Relaxed structures: Pm-3m YPt3(100) on I4/mmm KrF2(112)

6 cells of YPt3(100) on 4 of KrF2(112), with [011] along [1-10]; the film is strained by −0.7% and −1.8% in the plane and +1.3% along its normal. The learned potential PET-MAD placed the film on the substrate, for up to three pairs of terminations. DFT then relaxed up to 6 Å on each side of the interface, with the rest of the substrate held and the rest of the film rigid, and the same atoms of each slab alone.

The interface (72 F, 36 Kr, 54 Pt and 18 Y atoms), relaxed in r2SCAN+rVV10:
180
Lattice="0 5.6766 0 -17.2316 0 0 0 0 48" pbc="T T F"
F -13.92 0.076 7.154
F -9.613 0.076 7.154
F -5.305 0.076 7.154
F -0.997 0.076 7.154
Kr -15.306 0.078 8.44
Kr -10.998 0.078 8.44
Kr -6.69 0.078 8.44
Kr -2.382 0.078 8.44
F -16.094 2.919 9.504
F -11.786 2.919 9.504
F -7.478 2.919 9.504
F -3.17 2.919 9.504
F -16.704 0.074 9.743
F -12.396 0.074 9.743
F -8.088 0.074 9.743
F -3.78 0.074 9.743
Kr -13.149 2.903 10.853
Kr -8.842 2.903 10.853
Kr -4.534 2.903 10.853
Kr -0.226 2.903 10.853
F -14.389 0.055 11.678
F -10.081 0.055 11.678
F -5.773 0.055 11.678
F -1.465 0.055 11.678
F -14.5 2.885 12.188
F -10.192 2.885 12.188
F -5.884 2.885 12.188
F -1.576 2.885 12.188
Kr -15.683 0.028 13.08
Kr -11.375 0.028 13.08
Kr -7.067 0.028 13.08
Kr -2.759 0.028 13.08
F -16.524 2.838 14.09
F -12.216 2.838 14.09
F -7.908 2.838 14.09
F -3.6 2.838 14.09
F -16.97 0 14.481
F -12.662 0 14.481
F -8.354 0 14.481
F -4.047 0 14.481
Kr -13.658 2.838 15.353
Kr -9.35 2.838 15.353
Kr -5.042 2.838 15.353
Kr -0.735 2.838 15.353
F -14.654 0 16.225
F -10.346 0 16.225
F -6.038 0 16.225
F -1.73 0 16.225
F -15.1 2.838 16.616
F -10.792 2.838 16.616
F -6.484 2.838 16.616
F -2.176 2.838 16.616
Kr -16.096 0 17.488
Kr -11.788 0 17.488
Kr -7.48 0 17.488
Kr -3.172 0 17.488
F -17.092 2.838 18.36
F -12.784 2.838 18.36
F -8.476 2.838 18.36
F -4.168 2.838 18.36
F -13.23 0 18.751
F -8.922 0 18.751
F -4.614 0 18.751
F -0.306 0 18.751
Kr -14.226 2.838 19.623
Kr -9.918 2.838 19.623
Kr -5.61 2.838 19.623
Kr -1.302 2.838 19.623
F -15.222 0 20.495
F -10.914 0 20.495
F -6.606 0 20.495
F -2.298 0 20.495
F -15.668 2.838 20.886
F -11.36 2.838 20.886
F -7.052 2.838 20.886
F -2.744 2.838 20.886
Kr -12.325 0.022 21.776
Kr -16.624 0.051 21.781
Kr -8.002 5.605 21.781
Kr -3.701 5.624 21.788
F -13.271 2.866 22.725
F -8.899 2.728 22.815
F -0.326 2.936 22.841
F -4.606 2.734 22.889
F -13.724 0.054 23.065
F -0.772 0.102 23.095
F -9.395 5.534 23.084
F -5.094 5.563 23.082
Kr -10.377 2.557 24.018
Kr -14.626 2.986 24.051
Kr -1.742 3.053 24.127
Kr -6.007 2.605 24.171
F -11.828 2.36 25.202
F -7.434 2.446 25.425
F -15.999 3.147 25.363
F -3.135 3.18 25.395
F -1.532 0.166 25.948
F -6.616 5.24 26.026
Kr -16.874 0.324 26.083
F -14.982 0.492 26.14
F -10.415 5.213 26.052
Kr -8.513 5.242 26.095
Kr -4.215 0.963 27.399
Kr -13.081 3.928 27.449
F -15.853 5.628 28.917
F -10.22 5.63 28.908
F -6.987 5.627 28.907
F -1.295 5.617 28.913
Pt -15.591 1.491 30.301
Pt -9.991 1.506 30.289
Pt -7.208 1.501 30.301
Pt -1.574 1.476 30.309
Pt -15.611 4.095 30.32
Pt -9.982 4.078 30.296
Pt -7.203 4.073 30.288
Pt -1.594 4.085 30.299
Pt -12.819 1.382 30.385
Pt -4.366 1.371 30.369
Pt -12.812 4.221 30.38
Pt -4.372 4.2 30.375
Y -17.214 2.784 32.307
Pt -17.215 5.623 32.302
Y -14.332 5.633 32.349
Y -8.598 5.626 32.298
Y -2.865 5.62 32.34
Pt -14.37 2.795 32.388
Y -11.477 2.783 32.381
Pt -8.596 2.788 32.36
Y -5.711 2.793 32.376
Pt -2.822 2.779 32.377
Pt -11.465 5.616 32.381
Pt -5.735 5.635 32.374
Pt -15.792 1.367 34.422
Pt -12.911 1.368 34.437
Pt -10.027 1.365 34.416
Pt -7.167 1.367 34.417
Pt -4.283 1.368 34.434
Pt -1.405 1.364 34.418
Pt -15.794 4.209 34.419
Pt -12.911 4.207 34.438
Pt -10.026 4.209 34.419
Pt -7.166 4.21 34.416
Pt -4.284 4.208 34.434
Pt -1.406 4.208 34.418
Y -17.214 2.787 36.503
Pt -14.342 2.788 36.478
Y -11.47 2.787 36.503
Pt -8.598 2.788 36.478
Y -5.726 2.787 36.503
Pt -2.854 2.788 36.478
Pt -17.214 5.626 36.478
Y -14.342 5.625 36.503
Pt -11.47 5.626 36.478
Y -8.598 5.625 36.503
Pt -5.726 5.626 36.478
Y -2.854 5.625 36.503
Pt -15.778 1.37 38.588
Pt -12.909 1.369 38.588
Pt -10.035 1.37 38.588
Pt -7.165 1.369 38.588
Pt -4.291 1.37 38.588
Pt -1.421 1.369 38.588
Pt -15.781 4.207 38.588
Pt -12.906 4.208 38.588
Pt -10.037 4.207 38.588
Pt -7.163 4.208 38.588
Pt -4.293 4.207 38.588
Pt -1.419 4.208 38.588
Pt -14.345 2.79 40.506
Pt -8.601 2.79 40.506
Pt -2.858 2.79 40.506
Pt -17.217 5.628 40.506
Pt -11.473 5.628 40.506
Pt -5.73 5.628 40.506
Y -17.218 2.789 40.838
Y -11.474 2.789 40.838
Y -5.73 2.789 40.838
Y -14.346 5.628 40.838
Y -8.602 5.628 40.838
Y -2.858 5.628 40.838

The strained slab of Pm-3m YPt3(100) alone (54 Pt and 18 Y atoms), relaxed in r2SCAN+rVV10:
72
Lattice="0 5.6766 0 -17.2316 0 0 0 0 24" pbc="T T F"
Pt -15.781 1.372 6.764
Pt -12.909 1.372 6.763
Pt -10.037 1.373 6.763
Pt -7.165 1.373 6.763
Pt -4.293 1.373 6.763
Pt -1.421 1.373 6.763
Pt -15.78 4.21 6.763
Pt -12.909 4.211 6.763
Pt -10.037 4.211 6.763
Pt -7.165 4.211 6.763
Pt -4.293 4.211 6.763
Pt -1.421 4.211 6.763
Y -17.217 2.792 8.73
Y -11.473 2.792 8.73
Y -5.729 2.792 8.73
Y -14.344 5.629 8.73
Y -8.601 5.63 8.73
Y -2.857 5.63 8.73
Pt -14.345 2.791 8.762
Pt -8.601 2.792 8.762
Pt -2.858 2.792 8.762
Pt -17.216 5.63 8.762
Pt -11.473 5.63 8.762
Pt -5.729 5.63 8.762
Pt -15.78 1.373 10.82
Pt -12.909 1.373 10.82
Pt -10.037 1.373 10.82
Pt -7.165 1.373 10.82
Pt -4.293 1.373 10.82
Pt -1.421 1.373 10.82
Pt -15.781 4.211 10.82
Pt -12.908 4.211 10.82
Pt -10.037 4.211 10.82
Pt -7.165 4.211 10.82
Pt -4.293 4.211 10.82
Pt -1.421 4.211 10.82
Y -17.216 2.791 12.895
Pt -14.344 2.792 12.87
Y -11.472 2.791 12.895
Pt -8.601 2.792 12.87
Y -5.728 2.791 12.895
Pt -2.857 2.792 12.87
Pt -17.216 5.631 12.87
Y -14.344 5.63 12.895
Pt -11.472 5.631 12.87
Y -8.6 5.63 12.895
Pt -5.729 5.631 12.87
Y -2.857 5.63 12.895
Pt -15.781 1.375 14.979
Pt -12.911 1.373 14.98
Pt -10.037 1.375 14.979
Pt -7.167 1.373 14.98
Pt -4.293 1.375 14.979
Pt -1.423 1.373 14.98
Pt -15.783 4.212 14.98
Pt -12.909 4.213 14.979
Pt -10.039 4.212 14.98
Pt -7.165 4.213 14.979
Pt -4.295 4.212 14.98
Pt -1.421 4.213 14.979
Pt -14.348 2.795 16.898
Pt -8.604 2.795 16.898
Pt -2.86 2.795 16.898
Pt -17.22 5.633 16.898
Pt -11.476 5.633 16.898
Pt -5.732 5.633 16.898
Y -17.22 2.794 17.23
Y -11.476 2.794 17.23
Y -5.732 2.794 17.23
Y -14.348 5.632 17.23
Y -8.604 5.632 17.23
Y -2.861 5.632 17.23
